Relaxed structures: Fm-3m LiI(100) on I-42d CuInTe2(110)

6 cells of LiI(100) on 2 of CuInTe2(110), with [011] along [1-10]; the film is strained by +4.0% and −2.0% in the plane and −0.5% along its normal. The learned potential PET-MAD placed the film on the substrate, for up to three pairs of terminations. DFT then relaxed up to 6 Å on each side of the interface, with the rest of the substrate held and the rest of the film rigid, and the same atoms of each slab alone.

The interface (22 Cu, 42 I, 22 In, 42 Li and 44 Te atoms), relaxed in r2SCAN+rVV10:
172
Lattice="5.0725 7.1672 0 -10.1268 7.1672 0 0 0 56" pbc="T T F"
Te -5.306 6.181 6.519
Te 2.293 6.181 6.519
Te -0.016 2.795 6.63
Te -2.543 9.963 6.63
Cu -5.442 3.858 7.44
Cu 2.158 3.858 7.44
In -3.055 7.349 7.453
In 4.545 7.349 7.453
Cu -6.12 7.069 8.783
Cu 1.48 7.069 8.783
Te -6.368 9.681 8.848
Te 1.232 9.681 8.848
In -1.269 3.646 8.978
In -3.797 10.814 8.978
Te -8.665 6.422 9.148
Te -1.065 6.421 9.148
Te -4.971 6.36 10.999
Te 2.629 6.36 10.999
Cu -10.125 7.165 11.135
Cu -2.525 7.165 11.135
In -7.586 10.718 11.153
In 0.013 10.718 11.153
Te -0.085 2.565 11.302
Te -2.612 9.732 11.302
Te -1.348 6.149 13.197
Te -3.875 13.316 13.197
Cu -1.264 3.584 13.347
In -6.327 7.167 13.347
In 1.273 7.167 13.347
Cu -3.791 10.751 13.347
Te -3.711 2.81 13.497
Te -6.238 9.977 13.497
Te 0.089 2.81 15.392
Te -2.438 9.977 15.392
In 0 0 15.542
Cu -5.063 3.584 15.542
Cu 2.536 3.584 15.542
In -2.527 7.167 15.542
Te -5.148 6.149 15.692
Te 2.452 6.149 15.692
Te -6.412 9.732 17.587
Te 1.188 9.732 17.587
In -1.264 3.584 17.737
Cu -6.327 7.167 17.737
Cu 1.273 7.167 17.737
In -3.791 10.751 17.737
Te -8.774 6.394 17.888
Te -1.174 6.394 17.888
Te -4.974 6.394 19.782
Te 2.625 6.394 19.782
Cu 0 0 19.933
In -5.063 3.584 19.933
In 2.536 3.584 19.933
Cu -2.527 7.167 19.933
Te -0.085 2.565 20.083
Te -2.612 9.732 20.083
Te -1.348 6.149 21.977
Te -3.875 13.316 21.977
Cu -1.264 3.584 22.128
In -6.327 7.167 22.128
In 1.273 7.167 22.128
Cu -3.791 10.751 22.128
Te -3.711 2.81 22.278
Te -6.238 9.977 22.278
Te 0.133 2.782 24.135
Te -2.47 9.997 24.175
Cu -5.108 3.623 24.279
In -10.09 7.146 24.344
In -2.557 7.191 24.291
Te 2.498 6.107 24.444
Cu -7.546 10.702 24.378
Te -5.171 6.176 24.497
Te 1.171 9.684 26.248
In -1.34 3.601 26.373
Te -1.098 6.377 26.537
Cu 1.353 7.145 26.473
Te -6.412 9.689 26.465
In -3.799 10.74 26.553
Te -8.713 6.38 26.697
Cu -6.234 7.12 26.659
Cu -2.79 7.271 28.118
Cu 4.692 7.367 28.116
In 2.211 3.919 28.389
In -5.111 3.688 28.472
Te 2.407 6.608 28.717
Te -0.235 2.637 28.752
Te -5.007 6.402 28.794
Te -2.55 9.671 28.822
I 1.199 9.897 31.084
I -1.265 6.284 31.485
Li 1.666 6.804 31.536
Li -0.856 3.349 31.601
Li -4.298 5.914 31.65
I 2.259 3.77 31.68
I -0.337 0.264 31.86
Li -1.87 9.256 31.851
I -2.132 12.249 31.934
I -4.685 8.727 31.997
Li -7.598 7.939 32.053
Li -4.955 11.714 32.057
Li -1.241 6.257 34.478
I -0.851 3.299 34.602
I 1.688 6.884 34.591
Li -0.408 0.293 34.697
I -4.163 5.615 34.686
I -1.595 9.233 34.72
Li 2.142 3.885 34.76
Li -7.117 5.068 34.751
Li -4.63 8.644 34.795
Li -3.775 2.693 34.861
I -7.587 8.084 34.854
I -5.068 11.649 34.856
I -0.404 0.293 37.704
I -3.78 2.683 37.704
Li -0.824 3.28 37.704
I 2.132 3.877 37.704
I -7.155 5.072 37.704
Li -4.199 5.669 37.704
I -1.243 6.266 37.704
Li 1.712 6.863 37.704
Li -7.575 8.058 37.704
I -4.619 8.655 37.704
Li -1.663 9.252 37.704
Li -5.039 11.641 37.704
Li -0.404 0.293 40.675
Li -3.78 2.683 40.675
I -0.824 3.28 40.675
Li 2.132 3.877 40.675
Li -7.155 5.072 40.675
I -4.199 5.669 40.675
Li -1.243 6.266 40.675
I 1.712 6.863 40.675
I -7.575 8.058 40.675
Li -4.619 8.655 40.675
I -1.663 9.252 40.675
I -5.039 11.641 40.675
I -0.404 0.293 43.645
I -3.78 2.683 43.645
Li -0.824 3.28 43.645
I 2.132 3.877 43.645
I -7.155 5.072 43.645
Li -4.199 5.669 43.645
I -1.243 6.266 43.645
Li 1.712 6.863 43.645
Li -7.575 8.058 43.645
I -4.619 8.655 43.645
Li -1.663 9.252 43.645
Li -5.039 11.641 43.645
I -0.824 3.28 46.544
I -4.199 5.669 46.544
I 1.712 6.863 46.544
I -7.575 8.058 46.544
I -1.663 9.252 46.544
I -5.039 11.642 46.544
Li -0.391 0.307 46.669
Li -3.766 2.696 46.669
Li 2.146 3.89 46.669
Li -7.142 5.085 46.669
Li -1.23 6.279 46.669
Li -4.606 8.668 46.669
Li -0.82 3.287 49.332
Li -4.196 5.676 49.332
Li 1.716 6.87 49.332
Li -7.571 8.065 49.332
Li -1.659 9.26 49.332
Li -5.035 11.649 49.332
I -0.403 0.294 49.584
I -3.778 2.683 49.584
I 2.134 3.877 49.584
I -7.154 5.072 49.584
I -1.242 6.266 49.584
I -4.618 8.655 49.584

The strained slab of Fm-3m LiI(100) alone (42 I and 42 Li atoms), relaxed in r2SCAN+rVV10:
84
Lattice="5.0725 7.1672 0 -10.1268 7.1672 0 0 0 32" pbc="T T F"
I -0.388 0.278 7.091
I -3.764 2.667 7.091
I 2.148 3.861 7.091
I -7.139 5.056 7.091
I -1.227 6.25 7.091
I -4.603 8.639 7.091
Li -0.807 3.268 7.343
Li -4.182 5.657 7.343
Li 1.73 6.851 7.343
Li -7.558 8.046 7.343
Li -1.646 9.24 7.343
Li -5.022 11.629 7.343
Li -0.389 0.282 10.007
Li -3.764 2.671 10.007
Li 2.147 3.865 10.007
Li -7.14 5.06 10.007
Li -1.228 6.254 10.007
Li -4.604 8.643 10.007
I -0.808 3.265 10.131
I -4.184 5.654 10.131
I 1.728 6.848 10.131
I -7.559 8.043 10.131
I -1.648 9.237 10.131
I -5.023 11.626 10.131
I -0.389 0.277 13.029
I -3.765 2.666 13.029
Li -0.809 3.263 13.029
I 2.147 3.861 13.029
I -7.141 5.055 13.029
Li -4.185 5.653 13.029
I -1.229 6.25 13.029
Li 1.727 6.847 13.029
Li -7.56 8.042 13.029
I -4.604 8.639 13.029
Li -1.648 9.236 13.029
Li -5.024 11.625 13.029
Li -0.389 0.277 15.999
Li -3.765 2.666 15.999
I -0.809 3.263 15.999
Li 2.147 3.861 15.999
Li -7.141 5.055 15.999
I -4.185 5.653 15.999
Li -1.229 6.25 15.999
I 1.727 6.847 15.999
I -7.56 8.042 15.999
Li -4.604 8.639 15.999
I -1.648 9.236 15.999
I -5.024 11.625 15.999
I -0.389 0.277 18.97
I -3.765 2.666 18.97
Li -0.809 3.263 18.97
I 2.147 3.861 18.97
I -7.141 5.055 18.97
Li -4.185 5.653 18.97
I -1.229 6.25 18.97
Li 1.727 6.847 18.97
Li -7.56 8.042 18.97
I -4.604 8.639 18.97
Li -1.648 9.236 18.97
Li -5.024 11.625 18.97
I -0.809 3.264 21.868
I -4.184 5.653 21.868
I 1.727 6.847 21.868
I -7.56 8.042 21.868
I -1.648 9.236 21.868
I -5.024 11.625 21.868
Li -0.376 0.291 21.994
Li -3.751 2.68 21.994
Li 2.16 3.874 21.994
Li -7.127 5.069 21.994
Li -1.215 6.263 21.994
Li -4.591 8.652 21.994
Li -0.805 3.271 24.656
Li -4.181 5.66 24.656
Li 1.731 6.854 24.656
Li -7.556 8.049 24.656
Li -1.644 9.243 24.656
Li -5.02 11.632 24.656
I -0.388 0.277 24.909
I -3.763 2.667 24.909
I 2.148 3.861 24.909
I -7.139 5.056 24.909
I -1.227 6.25 24.909
I -4.603 8.639 24.909
